Relaxed point defects in ZnMoO4 (P-1)

Each is one defect in a periodic cell, named by the atoms that it adds and removes. Nearby atoms may have rearranged, and its site needn't be the most stable one. Unless it was free, the lattice is the bulk crystal's, which may come from another functional.

V in place of one Zn atom (Mo12O48VZn11, charge -1, atomic moments summing to 3.6 μB), loosely relaxed in r2SCAN:
72
Lattice="-5.1468 -8.2401 0.0002 -4.1529 1.6775 -9.1009 8.761 -8.0465 -0.0188" pbc="T T T"
O -1.769 -2.032 -8.571
O 0.06 -10.154 -8.483
O -6.891 -7.528 -8.453
O -0.025 -7.324 -8.464
O -6.961 -4.351 -8.415
O 0.016 -4.226 -8.428
Zn -4.91 -4.154 -8.29
Zn 2.054 -4.059 -8.313
O -1.093 -12.663 -7.818
O -2.904 -4.522 -7.839
Mo 0.401 -11.652 -7.669
Mo -1.407 -3.501 -7.688
O -5.078 -5.823 -6.97
O 1.876 -5.735 -6.959
Mo -6.55 -6.853 -6.879
Mo 0.386 -6.741 -6.894
O -3.207 -10.829 -6.841
O -5.033 -2.701 -6.797
O -3.062 -7.969 -6.513
O 3.882 -7.888 -6.536
Zn -3.126 -6.027 -6.523
Zn 3.818 -5.943 -6.505
O 0.743 -14.013 -6.257
O -1.052 -5.832 -6.231
O -1.1 -3.104 -5.957
O 0.737 -11.292 -5.943
O 0.706 -8.112 -5.87
O -6.213 -8.183 -5.811
Mo -3.003 -9.534 -5.688
Mo 3.933 -9.435 -5.681
O -1.459 -9.682 -4.886
O -3.282 -1.524 -4.864
Zn 0.565 -9.776 -4.672
O -3.207 -5.09 -4.719
O 3.76 -5.012 -4.692
Zn -1.259 -1.62 -4.663
Zn 0.716 -13.017 -4.451
Zn -1.094 -4.826 -4.46
O -4.275 -9.601 -4.405
O 2.657 -9.467 -4.397
O 2.737 -13.117 -4.265
O 0.93 -4.906 -4.238
Mo -4.481 -5.17 -3.438
Mo 2.466 -5.039 -3.418
O -1.3 -6.502 -3.272
O 0.59 -11.458 -3.232
O 5.717 -6.416 -3.236
O -1.256 -3.308 -3.214
O 0.501 -8.742 -2.89
O -1.271 -0.627 -2.869
Zn -4.365 -8.663 -2.612
Zn 2.576 -8.536 -2.577
O -4.389 -6.721 -2.589
O 2.507 -6.59 -2.563
O 4.447 -11.896 -2.325
O 2.656 -3.703 -2.288
O 4.526 -8.767 -2.154
Mo -0.941 -7.851 -2.231
Mo 6.036 -7.786 -2.212
O -2.411 -8.919 -2.123
Mo 0.89 -11.14 -1.481
Mo -0.95 -2.953 -1.47
O 2.336 -10.053 -1.276
O 0.569 -1.961 -1.272
V -2.586 -10.526 -0.825
Zn 4.348 -10.441 -0.835
O 1.303 -12.642 -0.696
O -0.585 -10.518 -0.724
O 6.398 -10.248 -0.747
O -0.512 -7.281 -0.662
O 6.444 -7.209 -0.639
O -0.641 -4.457 -0.646

V in place of one Zn atom (Mo12O48VZn11, atomic moments summing to 2.7 μB), loosely relaxed in r2SCAN:
72
Lattice="-5.1468 -8.2401 0.0002 -4.1529 1.6775 -9.1009 8.761 -8.0465 -0.0188" pbc="T T T"
O -1.792 -2.022 -8.568
O 0.044 -10.154 -8.469
O -6.891 -7.512 -8.462
O -0.002 -7.34 -8.457
O -6.965 -4.336 -8.405
O 0.007 -4.2 -8.433
Zn -4.909 -4.161 -8.278
Zn 2.048 -4.064 -8.301
O -1.087 -12.671 -7.822
O -2.904 -4.527 -7.837
Mo 0.394 -11.648 -7.666
Mo -1.418 -3.49 -7.696
O -5.082 -5.823 -6.957
O 1.87 -5.728 -6.955
O -3.195 -10.817 -6.865
Mo -6.551 -6.855 -6.883
Mo 0.393 -6.748 -6.888
O -5.035 -2.681 -6.831
O -3.061 -7.966 -6.504
O 3.867 -7.88 -6.515
Zn -3.127 -6.025 -6.511
Zn 3.819 -5.94 -6.491
O 0.75 -14.015 -6.257
O -1.043 -5.846 -6.225
O -1.101 -3.097 -5.974
O 0.73 -11.297 -5.94
O 0.726 -8.113 -5.868
O -6.216 -8.194 -5.835
Mo -2.999 -9.536 -5.694
Mo 3.928 -9.438 -5.687
O -1.453 -9.679 -4.895
O -3.283 -1.526 -4.879
Zn 0.566 -9.771 -4.675
O -3.202 -5.083 -4.708
O 3.756 -4.997 -4.693
Zn -1.26 -1.621 -4.672
Zn 0.721 -13.004 -4.464
Zn -1.098 -4.842 -4.453
O -4.279 -9.611 -4.415
O 2.654 -9.493 -4.397
O 2.738 -13.09 -4.236
O 0.919 -4.904 -4.213
Mo -4.476 -5.162 -3.422
Mo 2.467 -5.041 -3.416
O -1.3 -6.503 -3.254
O 0.587 -11.471 -3.203
O 5.705 -6.409 -3.25
O -1.263 -3.316 -3.201
O 0.494 -8.751 -2.881
O -1.282 -0.62 -2.875
Zn -4.368 -8.665 -2.635
Zn 2.582 -8.539 -2.598
O -4.391 -6.726 -2.601
O 2.519 -6.596 -2.573
O 4.465 -11.912 -2.281
O 2.661 -3.716 -2.277
O 4.536 -8.773 -2.164
Mo -0.946 -7.859 -2.232
Mo 6.03 -7.774 -2.231
O -2.413 -8.921 -2.136
Mo 0.896 -11.139 -1.47
Mo -0.937 -2.974 -1.468
O 2.328 -10.043 -1.273
O 0.56 -1.962 -1.282
V -2.589 -10.523 -0.823
Zn 4.352 -10.439 -0.834
O 1.32 -12.627 -0.691
O -0.575 -10.521 -0.724
O 6.42 -10.28 -0.744
O -0.537 -7.281 -0.666
O 6.427 -7.184 -0.663
O -0.608 -4.471 -0.667

V in place of one Zn atom (Mo12O48VZn11, charge +2, atomic moments summing to 0.9 μB), loosely relaxed in r2SCAN:
72
Lattice="-5.1468 -8.2401 0.0002 -4.1529 1.6775 -9.1009 8.761 -8.0465 -0.0188" pbc="T T T"
O -6.933 -7.518 -8.562
O -1.866 -1.941 -8.633
O 0.096 -10.182 -8.453
O -0.012 -7.367 -8.455
O -0.045 -4.125 -8.456
O -6.947 -4.405 -8.34
Zn -4.922 -4.148 -8.276
Zn 2.049 -4.071 -8.263
O -1.078 -12.684 -7.799
O -2.897 -4.513 -7.83
Mo -1.462 -3.438 -7.728
Mo 0.407 -11.673 -7.637
O -5.075 -5.885 -6.961
O 1.845 -5.718 -6.964
O -3.188 -10.827 -6.856
Mo -6.563 -6.864 -6.943
Mo 0.378 -6.751 -6.891
O -5.005 -2.679 -6.844
O -3.026 -7.979 -6.517
O 3.864 -7.882 -6.506
Zn -3.116 -6.038 -6.483
Zn 3.793 -5.953 -6.487
O 0.772 -14.06 -6.26
O -1.039 -5.807 -6.239
O -1.114 -3.042 -6.044
O 0.716 -11.337 -5.894
O -6.237 -8.211 -5.93
O 0.711 -8.086 -5.837
Mo -2.992 -9.54 -5.693
Mo 3.939 -9.442 -5.686
O -1.461 -9.69 -4.859
O -3.271 -1.514 -4.873
Zn 0.565 -9.746 -4.712
O -3.179 -5.078 -4.697
O 3.739 -5.005 -4.679
Zn -1.262 -1.607 -4.666
Zn 0.754 -13.018 -4.482
O -4.308 -9.587 -4.435
O 2.648 -9.504 -4.405
Zn -1.103 -4.89 -4.436
O 2.753 -13.06 -4.226
O 0.934 -4.868 -4.169
Mo -4.463 -5.13 -3.41
Mo 2.477 -5.026 -3.397
O -1.248 -6.553 -3.268
O 5.715 -6.429 -3.286
O -1.245 -3.328 -3.21
O 0.584 -11.525 -3.144
O 0.492 -8.828 -2.828
O -1.261 -0.649 -2.823
Zn -4.371 -8.612 -2.686
Zn 2.613 -8.551 -2.628
O -4.375 -6.69 -2.581
O 2.51 -6.592 -2.594
O 4.482 -11.879 -2.271
Mo -0.935 -7.89 -2.22
Mo 6.035 -7.764 -2.229
O 2.681 -3.678 -2.227
O -2.434 -8.95 -2.129
O 4.546 -8.771 -2.131
Mo 0.848 -11.1 -1.461
Mo -0.897 -2.983 -1.493
O 2.301 -10.078 -1.283
O 0.695 -2.008 -1.302
V -2.594 -10.515 -0.838
Zn 4.384 -10.452 -0.812
O -0.749 -10.468 -0.749
O 6.484 -10.326 -0.729
O -0.548 -7.283 -0.663
O 6.401 -7.124 -0.673
O -0.574 -4.484 -0.715
O 1.22 -12.546 -0.627

V in place of one Zn atom (Mo12O48VZn11, charge -3, atomic moments summing to 1.8 μB), loosely relaxed in r2SCAN:
72
Lattice="-5.1468 -8.2401 0.0002 -4.1529 1.6775 -9.1009 8.761 -8.0465 -0.0188" pbc="T T T"
O -7.056 -7.443 -8.479
O -0.066 -7.258 -8.529
O -1.688 -2.039 -8.509
O 0.196 -10.087 -8.386
O -6.96 -4.388 -8.41
O -0.002 -4.325 -8.363
Zn -4.93 -4.196 -8.342
Zn 2.062 -4.06 -8.271
O -1.068 -12.639 -7.772
O -2.925 -4.496 -7.782
Mo 0.445 -11.644 -7.601
Mo -1.401 -3.528 -7.64
Mo 0.367 -6.681 -6.956
O -5.078 -5.872 -6.971
O 1.912 -5.737 -7.017
Mo -6.566 -6.895 -6.918
O -5.095 -2.743 -6.856
O -3.223 -10.918 -6.711
O -3.066 -8.012 -6.58
O 3.935 -7.921 -6.617
Zn -3.143 -6.057 -6.494
Zn 3.831 -5.975 -6.542
O 0.765 -14.08 -6.207
O -1.088 -5.84 -6.213
O -6.212 -8.291 -5.928
O 0.725 -8.073 -5.947
O -1.069 -3.142 -5.931
O 0.701 -11.348 -5.788
Mo 3.944 -9.474 -5.758
Mo -3.008 -9.54 -5.667
O -1.461 -9.669 -4.859
O -3.279 -1.638 -4.939
Zn 0.564 -9.66 -4.788
O -3.204 -5.176 -4.671
O 3.804 -5.071 -4.697
Zn -1.26 -1.647 -4.663
V 0.724 -13.007 -4.459
O 2.674 -9.473 -4.477
O -4.276 -9.56 -4.393
Zn -1.091 -4.965 -4.365
O 0.943 -4.922 -4.352
O 2.713 -13.006 -4.232
Mo 2.451 -5.063 -3.467
Mo -4.502 -5.134 -3.395
O -1.134 -6.62 -3.264
O 5.811 -6.404 -3.34
O -1.264 -3.352 -3.232
O 0.55 -11.699 -2.993
O 0.556 -8.946 -2.935
O -1.267 -0.658 -2.915
Zn -4.381 -8.627 -2.583
Zn 2.604 -8.563 -2.649
O 2.441 -6.625 -2.612
O -4.5 -6.68 -2.529
O 4.506 -11.854 -2.294
O 2.623 -3.729 -2.344
O 4.528 -8.716 -2.193
Mo -0.868 -7.997 -2.169
Mo 6.07 -7.752 -2.226
O -2.482 -8.857 -2.135
Mo -0.989 -2.926 -1.49
Mo 0.84 -11.007 -1.39
O 2.393 -10.063 -1.312
O 0.528 -1.959 -1.299
Zn -2.629 -10.543 -0.851
Zn 4.367 -10.417 -0.814
O -0.611 -10.162 -0.782
O 6.389 -10.168 -0.748
O 6.482 -7.04 -0.687
O -0.442 -7.283 -0.635
O -0.692 -4.428 -0.641
O 1.134 -12.374 -0.345

V in place of one Zn atom (Mo12O48VZn11, charge +3), loosely relaxed in HSE06:
72
Lattice="-5.1468 -8.2401 0.0002 -4.1529 1.6775 -9.1009 8.761 -8.0465 -0.0188" pbc="T T T"
O -1.872 -1.884 -8.695
O -6.919 -7.579 -8.629
O -0.091 -4.088 -8.46
O 0.13 -10.225 -8.439
O -0.008 -7.38 -8.432
O -6.967 -4.45 -8.314
Zn -4.951 -4.125 -8.287
Zn 2.057 -4.064 -8.244
O -1.068 -12.694 -7.78
O -2.881 -4.495 -7.847
Mo -1.484 -3.415 -7.746
Mo 0.408 -11.697 -7.627
Mo -6.562 -6.878 -6.993
O -5.091 -5.92 -6.969
O 1.818 -5.729 -6.961
Mo 0.367 -6.759 -6.889
O -3.199 -10.815 -6.838
O -4.994 -2.67 -6.842
O -3.024 -7.999 -6.507
O 3.863 -7.904 -6.506
Zn -3.11 -6.047 -6.47
Zn 3.775 -5.973 -6.49
O 0.807 -14.111 -6.264
O -1.029 -5.79 -6.25
O -1.136 -3.02 -6.098
O -6.246 -8.22 -6.017
O 0.704 -11.372 -5.894
O 0.684 -8.066 -5.829
Mo -3.001 -9.541 -5.688
Mo 3.942 -9.446 -5.694
O -1.49 -9.7 -4.856
O -3.278 -1.502 -4.897
Zn 0.559 -9.748 -4.73
O -3.175 -5.085 -4.682
O 3.709 -5.013 -4.647
Zn -1.273 -1.598 -4.645
Zn 0.796 -13.022 -4.478
O -4.323 -9.564 -4.452
O 2.656 -9.489 -4.425
Zn -1.107 -4.913 -4.418
O 2.788 -13.08 -4.196
O 0.969 -4.861 -4.124
Mo -4.441 -5.127 -3.394
Mo 2.49 -4.996 -3.367
O -1.228 -6.605 -3.268
O 5.719 -6.436 -3.285
O -1.22 -3.322 -3.211
O 0.593 -11.521 -3.115
O 0.489 -8.822 -2.802
O -1.272 -0.63 -2.797
Zn -4.38 -8.589 -2.692
Zn 2.633 -8.546 -2.637
O -4.332 -6.666 -2.566
O 2.514 -6.543 -2.59
O 4.496 -11.883 -2.277
Mo -0.943 -7.916 -2.217
Mo 6.033 -7.74 -2.219
O 2.67 -3.612 -2.171
O -2.435 -9.001 -2.106
O 4.563 -8.745 -2.117
Mo 0.843 -11.077 -1.458
Mo -0.876 -2.983 -1.506
O 2.289 -10.086 -1.283
O 0.727 -2.024 -1.308
V -2.591 -10.536 -0.841
O -0.79 -10.456 -0.761
Zn 4.404 -10.462 -0.803
O 6.52 -10.354 -0.74
O -0.585 -7.287 -0.685
O 6.38 -7.087 -0.687
O -0.559 -4.47 -0.744
O 1.174 -12.495 -0.612

V in place of one Zn atom (Mo12O48VZn11, charge +2, atomic moments summing to 0.9 μB), loosely relaxed in HSE06:
72
Lattice="-5.1468 -8.2401 0.0002 -4.1529 1.6775 -9.1009 8.761 -8.0465 -0.0188" pbc="T T T"
O -6.933 -7.531 -8.557
O -1.856 -1.949 -8.634
O 0.1 -10.203 -8.449
O -0.009 -7.372 -8.438
O -0.066 -4.119 -8.44
O -6.967 -4.392 -8.335
Zn -4.93 -4.142 -8.274
Zn 2.047 -4.068 -8.258
O -1.069 -12.683 -7.8
O -2.888 -4.506 -7.832
Mo -1.47 -3.43 -7.732
Mo 0.401 -11.676 -7.638
Mo -6.566 -6.876 -6.958
O -5.094 -5.903 -6.97
O 1.832 -5.736 -6.968
Mo 0.375 -6.758 -6.895
O -3.192 -10.815 -6.844
O -5.006 -2.668 -6.832
O -3.036 -7.996 -6.514
O 3.863 -7.901 -6.503
Zn -3.117 -6.044 -6.484
Zn 3.791 -5.961 -6.489
O 0.789 -14.074 -6.269
O -1.028 -5.818 -6.244
O -1.129 -3.046 -6.061
O 0.701 -11.344 -5.91
O -6.246 -8.199 -5.944
O 0.701 -8.073 -5.848
Mo -2.998 -9.539 -5.696
Mo 3.937 -9.443 -5.689
O -1.481 -9.686 -4.877
O -3.288 -1.509 -4.886
Zn 0.559 -9.744 -4.719
O -3.182 -5.091 -4.683
O 3.734 -5.019 -4.66
Zn -1.268 -1.604 -4.665
Zn 0.762 -13.022 -4.478
O -4.303 -9.573 -4.449
O 2.654 -9.491 -4.419
Zn -1.093 -4.894 -4.431
O 2.774 -13.068 -4.212
O 0.961 -4.873 -4.152
Mo -4.457 -5.132 -3.407
Mo 2.487 -5.015 -3.384
O -1.235 -6.571 -3.256
O 5.728 -6.446 -3.278
O -1.223 -3.325 -3.193
O 0.595 -11.518 -3.127
O 0.481 -8.814 -2.825
O -1.272 -0.638 -2.814
Zn -4.37 -8.607 -2.682
Zn 2.617 -8.544 -2.627
O -4.37 -6.674 -2.585
O 2.515 -6.569 -2.598
O 4.486 -11.892 -2.284
Mo -0.938 -7.892 -2.215
Mo 6.037 -7.76 -2.223
O 2.686 -3.682 -2.224
O -2.425 -8.946 -2.117
O 4.56 -8.757 -2.125
Mo 0.84 -11.092 -1.461
Mo -0.88 -2.978 -1.492
O 2.282 -10.081 -1.282
O 0.708 -2.014 -1.298
V -2.588 -10.518 -0.837
O -0.754 -10.474 -0.761
Zn 4.388 -10.458 -0.814
O 6.509 -10.336 -0.742
O -0.551 -7.276 -0.682
O 6.397 -7.116 -0.69
O -0.576 -4.462 -0.72
O 1.198 -12.52 -0.631

V in place of one Zn atom (Mo12O48VZn11, charge +1, atomic moments summing to 1.9 μB), loosely relaxed in HSE06:
72
Lattice="-5.1468 -8.2401 0.0002 -4.1529 1.6775 -9.1009 8.761 -8.0465 -0.0188" pbc="T T T"
O -1.832 -1.988 -8.569
O 0.059 -10.178 -8.452
O -6.916 -7.5 -8.492
O -0.004 -7.352 -8.446
O -6.978 -4.339 -8.371
O -0.048 -4.15 -8.427
Zn -4.922 -4.144 -8.274
Zn 2.047 -4.067 -8.28
O -1.073 -12.678 -7.812
O -2.885 -4.518 -7.826
Mo 0.389 -11.654 -7.655
Mo -1.451 -3.454 -7.708
O -5.097 -5.862 -6.96
O 1.842 -5.74 -6.962
O -3.203 -10.811 -6.853
Mo -6.555 -6.866 -6.917
Mo 0.386 -6.765 -6.895
O -5.024 -2.668 -6.829
O -3.063 -7.992 -6.504
O 3.863 -7.898 -6.511
Zn -3.119 -6.042 -6.491
Zn 3.805 -5.954 -6.496
O 0.781 -14.057 -6.258
O -1.028 -5.855 -6.23
O -1.117 -3.088 -6.017
O 0.708 -11.326 -5.935
O -6.226 -8.189 -5.893
O 0.717 -8.106 -5.88
Mo -3.006 -9.541 -5.697
Mo 3.931 -9.44 -5.694
O -1.48 -9.685 -4.899
O -3.291 -1.517 -4.901
Zn 0.557 -9.762 -4.694
O -3.197 -5.093 -4.689
O 3.743 -5.014 -4.676
Zn -1.268 -1.614 -4.667
Zn 0.742 -13.01 -4.465
O -4.29 -9.594 -4.435
O 2.661 -9.489 -4.418
Zn -1.088 -4.868 -4.444
O 2.763 -13.09 -4.213
O 0.954 -4.907 -4.175
Mo -4.465 -5.154 -3.412
Mo 2.484 -5.033 -3.401
O 0.593 -11.475 -3.167
O -1.273 -6.532 -3.233
O 5.707 -6.423 -3.249
O -1.238 -3.319 -3.195
O 0.489 -8.744 -2.869
O -1.295 -0.611 -2.855
Zn -4.373 -8.643 -2.649
Zn 2.598 -8.542 -2.615
O -4.377 -6.701 -2.598
O 2.53 -6.577 -2.591
O 4.476 -11.92 -2.284
O 2.677 -3.72 -2.255
Mo -0.935 -7.865 -2.217
Mo 6.027 -7.761 -2.226
O -2.405 -8.924 -2.115
O 4.554 -8.764 -2.149
Mo 0.879 -11.123 -1.466
Mo -0.909 -2.981 -1.484
O 2.303 -10.065 -1.281
O 0.604 -1.983 -1.304
V -2.579 -10.507 -0.84
Zn 4.372 -10.451 -0.829
O 1.264 -12.581 -0.676
O -0.604 -10.48 -0.739
O 6.471 -10.318 -0.748
O -0.535 -7.27 -0.677
O 6.404 -7.156 -0.68
O -0.588 -4.46 -0.696

V in place of one Zn atom (Mo12O48VZn11, atomic moments summing to 2.7 μB), relaxed in HSE06:
72
Lattice="-5.1468 -8.2401 0.0002 -4.1529 1.6775 -9.1009 8.761 -8.0465 -0.0188" pbc="T T T"
O 0.044 -10.174 -8.464
O -1.783 -2.06 -8.529
O -6.906 -7.486 -8.422
O -0.003 -7.352 -8.439
O -6.982 -4.316 -8.392
O -0.013 -4.208 -8.41
Zn -4.909 -4.157 -8.278
Zn 2.045 -4.064 -8.299
O -1.078 -12.671 -7.827
O -2.891 -4.539 -7.829
Mo 0.386 -11.649 -7.665
Mo -1.425 -3.507 -7.683
O -5.094 -5.836 -6.952
O 1.858 -5.753 -6.964
O -3.203 -10.814 -6.852
Mo -6.553 -6.852 -6.872
Mo 0.39 -6.756 -6.891
O -5.032 -2.676 -6.821
O -3.073 -7.993 -6.506
O 3.866 -7.903 -6.523
Zn -3.128 -6.043 -6.501
Zn 3.819 -5.952 -6.504
O 0.76 -14.022 -6.258
O -1.035 -5.864 -6.23
O 0.711 -11.301 -5.953
O -1.111 -3.115 -5.98
O 0.715 -8.105 -5.881
O -6.225 -8.18 -5.839
Mo -3.009 -9.541 -5.697
Mo 3.927 -9.44 -5.695
O -1.475 -9.681 -4.916
O -3.297 -1.527 -4.902
Zn 0.556 -9.77 -4.675
O -3.208 -5.096 -4.692
O 3.755 -5.016 -4.696
Zn -1.263 -1.623 -4.673
Zn 0.721 -13.001 -4.459
Zn -1.088 -4.842 -4.451
O -4.276 -9.601 -4.424
O 2.662 -9.486 -4.419
O 2.753 -13.092 -4.223
O 0.942 -4.919 -4.214
Mo -4.475 -5.164 -3.42
Mo 2.475 -5.055 -3.43
O 0.596 -11.461 -3.186
O -1.277 -6.498 -3.242
O 5.709 -6.415 -3.239
O -1.245 -3.309 -3.187
O 0.486 -8.732 -2.884
O -1.302 -0.601 -2.877
Zn -4.371 -8.656 -2.629
Zn 2.582 -8.537 -2.606
O -4.398 -6.706 -2.599
O 2.53 -6.587 -2.585
O 4.464 -11.924 -2.295
O 2.673 -3.752 -2.309
O 4.549 -8.758 -2.164
Mo -0.937 -7.841 -2.233
Mo 6.027 -7.765 -2.232
O -2.399 -8.871 -2.148
Mo 0.911 -11.132 -1.468
Mo -0.936 -2.966 -1.467
O 2.33 -10.049 -1.28
O 0.528 -1.945 -1.281
V -2.583 -10.519 -0.833
Zn 4.357 -10.444 -0.837
O 6.432 -10.291 -0.751
O 1.307 -12.605 -0.689
O -0.515 -10.496 -0.716
O -0.539 -7.263 -0.681
O 6.421 -7.176 -0.682
O -0.607 -4.442 -0.666
